Relaxed structures: P-62m Pd2Si(0001) on P63/mmc Ti2AlN(0001)

3 cells of Pd2Si(0001) on 13 of Ti2AlN(0001), with [01-10] along [7-5-20]; the film is strained by −4.2% and −4.2% in the plane and +6.9% along its normal. The learned potential PET-MAD placed the film on the substrate, for up to three pairs of terminations. DFT then relaxed up to 6 Å on each side of the interface, with the rest of the substrate held and the rest of the film rigid, and the same atoms of each slab alone.

The interface (26 Al, 26 N, 72 Pd, 36 Si and 52 Ti atoms), relaxed in r2SCAN+rVV10:
212
Lattice="-2.9751 10.3062 0 -7.4378 -7.7296 0 0 0 40.32" pbc="T T F"
Al -7.437 -6.015 6.842
Al -5.949 -3.438 6.842
Al -7.437 -0.862 6.842
Al -4.462 -0.862 6.842
Al -1.486 -0.862 6.842
Al -8.924 1.715 6.842
Al -5.949 1.715 6.842
Al -2.974 1.715 6.842
Al -7.437 4.291 6.842
Al -4.462 4.291 6.842
Al -1.486 4.291 6.842
Al -5.949 6.868 6.842
Al -2.974 6.868 6.842
Ti -7.438 -4.295 9.07
Ti -4.463 -4.295 9.07
Ti -8.926 -1.719 9.07
Ti -5.951 -1.719 9.07
Ti -2.975 -1.719 9.07
Ti -7.438 0.858 9.07
Ti -4.463 0.858 9.07
Ti -1.488 0.858 9.07
Ti -8.926 3.434 9.07
Ti -5.951 3.434 9.07
Ti -2.975 3.434 9.07
Ti -4.463 6.011 9.07
Ti -2.975 8.588 9.07
N -5.951 -5.152 10.241
N -7.439 -2.576 10.241
N -4.464 -2.576 10.241
N -8.927 0.001 10.241
N -5.951 0.001 10.241
N -2.976 0.001 10.241
N -0.001 0.001 10.241
N -7.439 2.577 10.241
N -4.464 2.577 10.241
N -1.489 2.577 10.241
N -5.951 5.154 10.241
N -2.976 5.154 10.241
N -4.464 7.73 10.241
Ti -7.439 -6.012 11.403
Ti -5.951 -3.435 11.403
Ti -7.439 -0.859 11.403
Ti -4.464 -0.859 11.403
Ti -1.488 -0.859 11.403
Ti -8.926 1.718 11.403
Ti -5.951 1.718 11.403
Ti -2.976 1.718 11.403
Ti -7.439 4.294 11.403
Ti -4.464 4.294 11.403
Ti -1.488 4.294 11.403
Ti -5.951 6.871 11.403
Ti -2.976 6.871 11.403
Al -7.438 -4.294 13.609
Al -4.463 -4.294 13.609
Al -8.925 -1.718 13.609
Al -5.95 -1.718 13.609
Al -2.975 -1.718 13.609
Al -7.438 0.859 13.609
Al -4.463 0.859 13.609
Al -1.488 0.859 13.609
Al -8.925 3.435 13.609
Al -5.95 3.435 13.609
Al -2.975 3.435 13.609
Al -4.463 6.012 13.609
Al -2.975 8.589 13.609
Ti -7.446 -6.027 15.792
Ti -5.955 -3.421 15.79
Ti -4.446 -0.845 15.845
Ti -8.933 1.679 15.846
Ti -5.947 1.696 15.847
Ti -2.995 1.726 15.845
Ti -7.42 4.291 15.792
Ti -1.515 4.32 15.845
Ti -5.911 6.882 15.844
Ti -7.449 -0.859 15.857
Ti -1.479 -0.869 15.858
Ti -4.455 4.305 15.857
Ti -2.973 6.869 15.922
N -5.949 -5.155 16.911
N -4.421 -2.562 16.95
N -7.444 -2.58 16.992
N -5.941 -0.019 17.022
N -2.961 0.013 17.023
N -7.443 2.536 16.955
N -10.405 2.569 16.996
N -4.479 2.579 17.025
N -1.517 2.6 16.95
N -5.944 5.162 16.994
N -8.927 -0.026 17.086
N -2.991 5.169 17.085
N -4.435 7.736 17.082
Ti -7.441 -4.333 18.029
Ti -4.49 -4.27 18.029
Ti -8.888 3.449 18.036
Ti -5.9 -1.761 18.099
Ti -1.477 0.919 18.098
Ti -6.006 3.415 18.096
Ti -2.944 -1.694 18.204
Ti -7.424 0.82 18.207
Ti -4.461 0.861 18.198
Ti -3.005 3.447 18.206
Ti -8.878 -1.768 18.283
Ti -4.52 5.998 18.283
Ti -2.95 8.65 18.282
Pd -7.064 -6.381 20.284
Pd -6.454 -3.584 20.284
Si -3.727 -3.09 20.27
Si -7.019 -1.233 20.339
Si -1.375 -0.319 20.339
Si -8.26 2.185 20.295
Si -1.41 3.483 20.277
Si -4.995 4.123 20.337
Pd -7.313 4.799 20.277
Pd -4.692 -0.787 20.393
Pd -2.91 1.488 20.398
Pd -5.776 1.889 20.391
Pd -9.021 -0.079 20.474
Pd -2.993 5.271 20.476
Pd -4.355 7.679 20.477
Pd -8.277 -2.367 22.214
Pd -10.152 1.734 22.219
Pd -5.36 5.782 22.215
Si -5.946 -5.151 22.257
Si -4.463 0.859 22.28
Si -2.975 6.87 22.315
Pd -4.902 -2.855 22.398
Pd -2.66 -0.78 22.357
Pd -6.789 0.131 22.356
Pd -1.025 2.329 22.403
Pd -7.433 3.118 22.409
Pd -3.954 3.239 22.362
Pd -6.468 -6.676 24.207
Pd -7.008 -3.935 24.206
Si -6.937 -1.623 24.222
Pd -4.816 -0.71 24.224
Pd -8.896 -0.337 24.167
Si -1.067 -0.033 24.215
Pd -2.927 1.343 24.231
Pd -5.644 1.95 24.233
Si -5.378 4.254 24.231
Pd -3.287 5.304 24.169
Pd -7.343 5.468 24.216
Pd -4.18 7.93 24.169
Si -3.488 -2.642 24.349
Si -7.985 1.775 24.346
Si -1.912 3.463 24.343
Si -5.949 -5.15 26.079
Pd -5.348 -2.751 26.079
Pd -8.639 -2.58 26.079
Pd -2.688 -0.863 26.079
Pd -6.839 0.184 26.08
Si -4.461 0.862 26.079
Pd -9.811 1.543 26.079
Pd -0.889 1.902 26.08
Pd -3.861 3.261 26.079
Pd -7.151 3.432 26.079
Pd -5.351 6.196 26.08
Si -2.974 6.874 26.079
Pd -7.11 -4.034 27.946
Si -3.47 -2.574 27.949
Si -6.94 -1.714 27.948
Pd -4.849 -0.7 27.947
Pd -8.865 -0.41 27.946
Si -0.99 0.003 27.948
Pd -2.915 1.308 27.946
Si -7.933 1.72 27.949
Pd -5.622 1.978 27.946
Si -1.983 3.438 27.949
Pd -9.311 3.594 27.947
Si -5.453 4.298 27.948
Pd -3.361 5.312 27.947
Pd -7.378 5.602 27.946
Pd -4.135 7.99 27.946
Si -5.949 -5.15 29.791
Pd -5.355 -2.741 29.784
Pd -8.63 -2.581 29.782
Pd -2.68 -0.863 29.782
Pd -6.845 0.173 29.784
Si -4.461 0.862 29.791
Pd -9.818 1.553 29.784
Pd -0.894 1.891 29.784
Pd -3.867 3.271 29.784
Pd -7.143 3.431 29.782
Pd -5.357 6.185 29.784
Si -2.974 6.874 29.791
Pd -7.113 -4.025 31.624
Pd -4.855 -0.706 31.624
Pd -8.857 -0.41 31.624
Pd -2.907 1.308 31.624
Pd -5.625 1.987 31.624
Pd -9.318 3.588 31.624
Pd -3.368 5.306 31.624
Pd -7.37 5.602 31.624
Pd -4.138 7.999 31.624
Si -3.471 -2.572 31.821
Si -7.933 1.722 31.821
Si -1.983 3.439 31.821
Si -6.941 -1.714 31.854
Si -0.991 0.003 31.854
Si -5.454 4.297 31.854
Pd -5.359 -2.81 33.421
Pd -8.681 -2.536 33.418
Pd -2.731 -0.819 33.418
Pd -6.785 0.203 33.418
Pd -9.822 1.485 33.421
Pd -0.835 1.921 33.418
Pd -3.872 3.202 33.421
Pd -7.193 3.475 33.418
Pd -5.297 6.215 33.418
Si -5.95 -5.15 33.549
Si -4.462 0.862 33.549
Si -2.975 6.874 33.549

The strained slab of P-62m Pd2Si(0001) alone (72 Pd and 36 Si atoms), relaxed in r2SCAN+rVV10:
108
Lattice="-2.9751 10.3062 0 -7.4378 -7.7296 0 0 0 26.88" pbc="T T F"
Pd -7.122 -4.012 6.909
Pd -4.849 -0.734 6.907
Pd -8.822 -0.405 6.909
Pd -2.871 1.313 6.909
Pd -5.634 2 6.909
Pd -9.311 3.56 6.907
Pd -3.361 5.278 6.907
Pd -7.334 5.607 6.909
Pd -4.147 8.012 6.909
Si -3.461 -2.572 7.139
Si -7.923 1.722 7.139
Si -1.973 3.439 7.139
Si -6.928 -1.715 7.162
Si -0.978 0.003 7.162
Si -5.44 4.297 7.162
Si -5.941 -5.159 8.723
Si -4.453 0.853 8.723
Si -2.966 6.865 8.723
Pd -5.344 -2.779 8.777
Pd -8.629 -2.566 8.775
Pd -2.679 -0.848 8.775
Pd -6.821 0.189 8.776
Pd -9.806 1.516 8.777
Pd -0.871 1.907 8.776
Pd -3.856 3.233 8.777
Pd -7.141 3.446 8.775
Pd -5.334 6.201 8.776
Pd -7.098 -4.037 10.623
Pd -4.844 -0.708 10.621
Pd -8.855 -0.419 10.625
Pd -2.905 1.299 10.625
Pd -5.61 1.975 10.623
Pd -9.306 3.586 10.621
Pd -3.356 5.303 10.621
Pd -7.367 5.593 10.625
Pd -4.122 7.987 10.623
Si -3.462 -2.576 10.733
Si -6.93 -1.719 10.744
Si -0.979 -0.001 10.744
Si -7.924 1.718 10.733
Si -1.974 3.436 10.733
Si -5.442 4.293 10.744
Si -5.94 -5.156 12.503
Pd -5.339 -2.756 12.502
Pd -8.63 -2.586 12.503
Pd -2.679 -0.868 12.503
Pd -6.83 0.178 12.503
Si -4.453 0.856 12.503
Pd -9.802 1.538 12.502
Pd -0.88 1.896 12.503
Pd -3.852 3.256 12.502
Pd -7.142 3.426 12.503
Pd -5.343 6.19 12.503
Si -2.965 6.868 12.503
Pd -7.101 -4.039 14.369
Si -3.462 -2.579 14.372
Si -6.932 -1.72 14.371
Pd -4.84 -0.706 14.371
Pd -8.857 -0.416 14.37
Si -0.981 -0.002 14.371
Pd -2.906 1.302 14.37
Si -7.924 1.715 14.372
Pd -5.613 1.973 14.369
Si -1.974 3.433 14.372
Pd -9.303 3.589 14.371
Si -5.444 4.292 14.371
Pd -3.352 5.306 14.371
Pd -7.369 5.596 14.37
Pd -4.126 7.985 14.369
Si -5.94 -5.155 16.214
Pd -5.346 -2.747 16.207
Pd -8.621 -2.586 16.206
Pd -2.671 -0.869 16.206
Pd -6.836 0.167 16.207
Si -4.453 0.857 16.214
Pd -9.809 1.547 16.207
Pd -0.886 1.885 16.207
Pd -3.859 3.265 16.207
Pd -7.134 3.425 16.206
Pd -5.348 6.179 16.207
Si -2.965 6.869 16.214
Pd -7.104 -4.031 18.047
Pd -4.846 -0.712 18.047
Pd -8.849 -0.416 18.048
Pd -2.899 1.302 18.048
Pd -5.617 1.981 18.047
Pd -9.309 3.582 18.047
Pd -3.359 5.3 18.047
Pd -7.361 5.596 18.048
Pd -4.129 7.993 18.047
Si -3.462 -2.578 18.245
Si -7.925 1.716 18.245
Si -1.974 3.434 18.245
Si -6.933 -1.72 18.277
Si -0.982 -0.002 18.277
Si -5.445 4.292 18.277
Pd -5.351 -2.815 19.845
Pd -8.672 -2.542 19.841
Pd -2.722 -0.824 19.841
Pd -6.776 0.197 19.842
Pd -9.813 1.479 19.845
Pd -0.826 1.915 19.842
Pd -3.863 3.197 19.845
Pd -7.185 3.47 19.841
Pd -5.289 6.209 19.842
Si -5.941 -5.155 19.973
Si -4.454 0.856 19.973
Si -2.966 6.868 19.973

The interface (26 Al, 26 N, 72 Pd, 36 Si and 52 Ti atoms), relaxed in r2SCAN+rVV10:
212
Lattice="-2.9751 10.3062 0 -7.4378 -7.7296 0 0 0 40.32" pbc="T T F"
Al -7.437 -6.015 6.905
Al -5.949 -3.438 6.905
Al -7.437 -0.862 6.905
Al -4.462 -0.862 6.905
Al -1.486 -0.862 6.905
Al -8.924 1.715 6.905
Al -5.949 1.715 6.905
Al -2.974 1.715 6.905
Al -7.437 4.291 6.905
Al -4.462 4.291 6.905
Al -1.486 4.291 6.905
Al -5.949 6.868 6.905
Al -2.974 6.868 6.905
Ti -7.438 -4.295 9.133
Ti -4.463 -4.295 9.133
Ti -8.926 -1.719 9.133
Ti -5.951 -1.719 9.133
Ti -2.975 -1.719 9.133
Ti -7.438 0.858 9.133
Ti -4.463 0.858 9.133
Ti -1.488 0.858 9.133
Ti -8.926 3.434 9.133
Ti -5.951 3.434 9.133
Ti -2.975 3.434 9.133
Ti -4.463 6.011 9.133
Ti -2.975 8.588 9.133
N -5.951 -5.152 10.304
N -7.439 -2.576 10.304
N -4.464 -2.576 10.304
N -8.927 0.001 10.304
N -5.951 0.001 10.304
N -2.976 0.001 10.304
N -0.001 0.001 10.304
N -7.439 2.577 10.304
N -4.464 2.577 10.304
N -1.489 2.577 10.304
N -5.951 5.154 10.304
N -2.976 5.154 10.304
N -4.464 7.73 10.304
Ti -7.439 -6.012 11.466
Ti -5.951 -3.435 11.466
Ti -7.439 -0.859 11.466
Ti -4.464 -0.859 11.466
Ti -1.488 -0.859 11.466
Ti -8.926 1.718 11.466
Ti -5.951 1.718 11.466
Ti -2.976 1.718 11.466
Ti -7.439 4.294 11.466
Ti -4.464 4.294 11.466
Ti -1.488 4.294 11.466
Ti -5.951 6.871 11.466
Ti -2.976 6.871 11.466
Al -7.438 -4.294 13.672
Al -4.463 -4.294 13.672
Al -8.925 -1.718 13.672
Al -5.95 -1.718 13.672
Al -2.975 -1.718 13.672
Al -7.438 0.859 13.672
Al -4.463 0.859 13.672
Al -1.488 0.859 13.672
Al -8.925 3.435 13.672
Al -5.95 3.435 13.672
Al -2.975 3.435 13.672
Al -4.463 6.012 13.672
Al -2.975 8.589 13.672
Ti -7.457 -6.022 15.944
Ti -5.963 -3.461 15.91
Ti -7.438 -0.865 15.905
Ti -4.484 -0.864 15.886
Ti -1.505 -0.836 15.912
Ti -8.934 1.719 15.903
Ti -5.947 1.72 15.903
Ti -2.979 1.736 15.943
Ti -7.426 4.278 15.884
Ti -4.437 4.296 15.912
Ti -1.472 4.286 15.941
Ti -5.951 6.871 15.868
Ti -2.969 6.89 15.887
N -4.483 -2.607 17.028
N -8.929 0.032 17.049
N -7.409 2.562 17.046
N -5.914 5.15 17.03
N -4.479 7.76 17.03
N -5.935 -5.194 17.061
N -7.425 -2.608 17.098
N -5.977 -0.021 17.051
N -3.019 0.004 17.065
N -0.032 0.003 17.098
N -4.443 2.602 17.103
N -1.49 2.576 17.122
N -2.949 5.186 17.063
Ti -4.405 -4.357 18.172
Ti -5.958 -1.762 18.234
Ti -8.907 -1.655 18.192
Ti -3.057 -1.74 18.177
Ti -4.528 0.837 18.194
Ti -8.873 3.392 18.189
Ti -5.913 3.447 18.229
Ti -4.439 6.092 18.176
Ti -3.005 8.616 18.23
Ti -7.393 -4.362 18.299
Ti -7.437 0.86 18.255
Ti -1.571 0.852 18.302
Ti -2.933 3.511 18.306
Pd -5.341 -3.252 20.348
Pd -1.629 -1.48 20.348
Pd -4.925 4.713 20.347
Pd -7.405 -6.976 20.394
Pd -8.101 -2.94 20.4
Si -3.851 -0.299 20.377
Pd -3.813 2.168 20.401
Si -8.216 4.53 20.372
Si -2.786 6.054 20.374
Si -5.945 6.863 20.41
Pd -6.39 -0.495 20.467
Pd -9.133 0.621 20.471
Pd -6.779 2.418 20.465
Si -1.48 2.569 20.64
Pd -6.823 -4.867 22.198
Pd -2.272 0.611 22.2
Pd -2.778 4.234 22.198
Pd -4.093 -1.748 22.271
Pd -6.849 5.045 22.271
Pd -3.913 6.988 22.264
Si -6.44 -2.526 22.425
Pd -8.45 -1.234 22.423
Pd -5.115 1.01 22.424
Pd -8.722 2.781 22.416
Si -4.996 3.401 22.42
Si -3.41 9.415 22.411
Si -7.432 0.853 22.552
Si -3.845 -0.041 24.116
Si -8.451 4.402 24.116
Si -2.558 5.92 24.116
Pd -5.015 -3.554 24.199
Pd -8.127 -3.419 24.213
Pd -2.036 -1.616 24.194
Pd -6.272 -0.767 24.19
Pd -9.427 0.658 24.18
Pd -0.368 1.016 24.208
Pd -3.384 2.379 24.21
Pd -6.596 2.679 24.184
Pd -4.827 5.155 24.196
Pd -6.607 -4.902 26.041
Si -6.438 -2.582 26.043
Pd -4.346 -1.568 26.042
Pd -8.363 -1.278 26.041
Pd -2.412 0.44 26.041
Si -7.43 0.852 26.044
Pd -5.119 1.11 26.041
Si -1.48 2.57 26.044
Pd -8.809 2.726 26.042
Si -4.95 3.43 26.043
Pd -2.858 4.444 26.042
Pd -6.875 4.734 26.041
Si -5.943 6.864 26.044
Pd -3.632 7.122 26.041
Si -3.462 9.441 26.043
Pd -4.845 -3.619 27.908
Pd -8.136 -3.449 27.908
Pd -2.186 -1.731 27.908
Pd -6.336 -0.684 27.909
Si -3.958 -0.006 27.908
Pd -9.308 0.675 27.908
Pd -0.386 1.034 27.909
Pd -3.358 2.393 27.908
Pd -6.648 2.563 27.908
Si -8.421 4.288 27.908
Pd -4.848 5.328 27.909
Si -2.471 6.006 27.908
Si -6.44 -2.582 29.697
Si -7.431 0.854 29.706
Si -1.48 2.572 29.706
Si -4.952 3.43 29.697
Si -5.943 6.866 29.706
Si -3.464 9.441 29.697
Pd -6.605 -4.901 29.773
Pd -4.349 -1.567 29.775
Pd -8.364 -1.278 29.774
Pd -2.413 0.439 29.774
Pd -5.118 1.111 29.773
Pd -8.812 2.727 29.775
Pd -2.861 4.445 29.775
Pd -6.876 4.734 29.774
Pd -3.63 7.123 29.773
Pd -4.86 -3.638 31.622
Pd -8.145 -3.427 31.62
Pd -2.195 -1.709 31.62
Pd -6.315 -0.686 31.622
Pd -9.323 0.656 31.622
Pd -0.365 1.032 31.622
Pd -3.373 2.374 31.622
Pd -6.658 2.585 31.62
Pd -4.827 5.326 31.622
Si -3.96 -0.006 31.691
Si -8.422 4.288 31.691
Si -2.472 6.006 31.691
Si -6.441 -2.582 33.234
Si -7.431 0.85 33.234
Si -1.48 2.568 33.234
Si -4.954 3.429 33.234
Si -5.943 6.862 33.234
Si -3.466 9.441 33.234
Pd -6.63 -4.882 33.503
Pd -4.354 -1.601 33.501
Pd -8.336 -1.27 33.502
Pd -2.385 0.448 33.502
Pd -5.142 1.13 33.503
Pd -8.817 2.693 33.501
Pd -2.866 4.411 33.501
Pd -6.848 4.742 33.502
Pd -3.655 7.142 33.503

The strained slab of P-62m Pd2Si(0001) alone (72 Pd and 36 Si atoms), relaxed in r2SCAN+rVV10:
108
Lattice="-2.9751 10.3062 0 -7.4378 -7.7296 0 0 0 26.88" pbc="T T F"
Pd -7.63 -6.989 6.874
Pd -7.991 -3.136 6.868
Si -3.986 -0.032 6.905
Pd -3.705 2.35 6.875
Si -8.396 4.269 6.913
Si -2.488 6.026 6.904
Pd -4.938 -3.668 7.048
Pd -2.161 -1.629 7.039
Pd -4.787 5.258 7.038
Pd -6.289 -0.696 7.067
Pd -9.355 0.622 7.075
Pd -6.665 2.613 7.067
Si -1.484 2.564 7.554
Si -5.954 6.86 8.534
Si -7.435 0.842 8.627
Pd -6.835 -4.948 8.727
Si -6.411 -2.611 8.733
Pd -2.337 0.65 8.738
Si -4.946 3.464 8.736
Pd -2.718 4.257 8.733
Si -3.498 9.422 8.741
Pd -4.295 -1.555 8.827
Pd -6.92 4.766 8.831
Pd -3.657 7.054 8.822
Pd -8.355 -1.285 8.858
Pd -5.134 1.118 8.86
Pd -8.813 2.699 8.868
Pd -4.956 -3.62 10.637
Pd -2.12 -1.641 10.636
Si -3.92 0.027 10.636
Si -8.49 4.302 10.635
Pd -4.819 5.247 10.641
Si -2.47 5.931 10.632
Pd -8.039 -3.384 10.703
Pd -6.316 -0.698 10.682
Pd -9.362 0.641 10.683
Pd -0.391 0.922 10.705
Pd -3.455 2.431 10.702
Pd -6.629 2.619 10.689
Pd -6.614 -4.909 12.517
Si -6.444 -2.589 12.52
Pd -4.353 -1.575 12.519
Pd -8.369 -1.285 12.518
Pd -2.419 0.433 12.518
Si -7.437 0.845 12.521
Pd -5.126 1.103 12.517
Si -1.487 2.563 12.521
Pd -8.815 2.719 12.519
Si -4.957 3.423 12.52
Pd -2.865 4.437 12.519
Pd -6.882 4.727 12.518
Si -5.949 6.857 12.521
Pd -3.638 7.115 12.517
Si -3.469 9.434 12.52
Pd -4.852 -3.626 14.384
Pd -8.142 -3.455 14.385
Pd -2.192 -1.738 14.385
Pd -6.343 -0.691 14.386
Si -3.965 -0.013 14.385
Pd -9.315 0.668 14.384
Pd -0.393 1.027 14.386
Pd -3.364 2.386 14.384
Pd -6.655 2.556 14.385
Si -8.428 4.281 14.385
Pd -4.855 5.321 14.386
Si -2.478 5.998 14.385
Pd -6.612 -4.908 16.25
Si -6.446 -2.589 16.173
Si -7.437 0.847 16.182
Pd -5.124 1.104 16.25
Si -1.487 2.565 16.182
Si -4.959 3.423 16.173
Si -5.95 6.859 16.182
Pd -3.637 7.116 16.25
Si -3.471 9.434 16.173
Pd -4.356 -1.574 16.251
Pd -8.37 -1.285 16.251
Pd -2.42 0.432 16.251
Pd -8.819 2.72 16.251
Pd -2.868 4.438 16.251
Pd -6.883 4.727 16.251
Pd -4.867 -3.645 18.099
Pd -8.152 -3.434 18.097
Pd -2.202 -1.716 18.097
Pd -6.321 -0.693 18.099
Pd -9.33 0.649 18.099
Pd -0.371 1.025 18.099
Pd -3.38 2.367 18.099
Pd -6.664 2.578 18.097
Pd -4.834 5.319 18.099
Si -3.966 -0.013 18.168
Si -8.429 4.281 18.168
Si -2.479 5.999 18.168
Si -6.448 -2.59 19.711
Si -7.437 0.843 19.711
Si -1.487 2.561 19.711
Si -4.96 3.422 19.711
Si -5.95 6.855 19.711
Si -3.473 9.434 19.711
Pd -6.637 -4.889 19.979
Pd -4.361 -1.608 19.977
Pd -8.342 -1.277 19.978
Pd -2.392 0.441 19.978
Pd -5.149 1.123 19.979
Pd -8.823 2.686 19.977
Pd -2.873 4.404 19.977
Pd -6.855 4.735 19.978
Pd -3.662 7.135 19.979
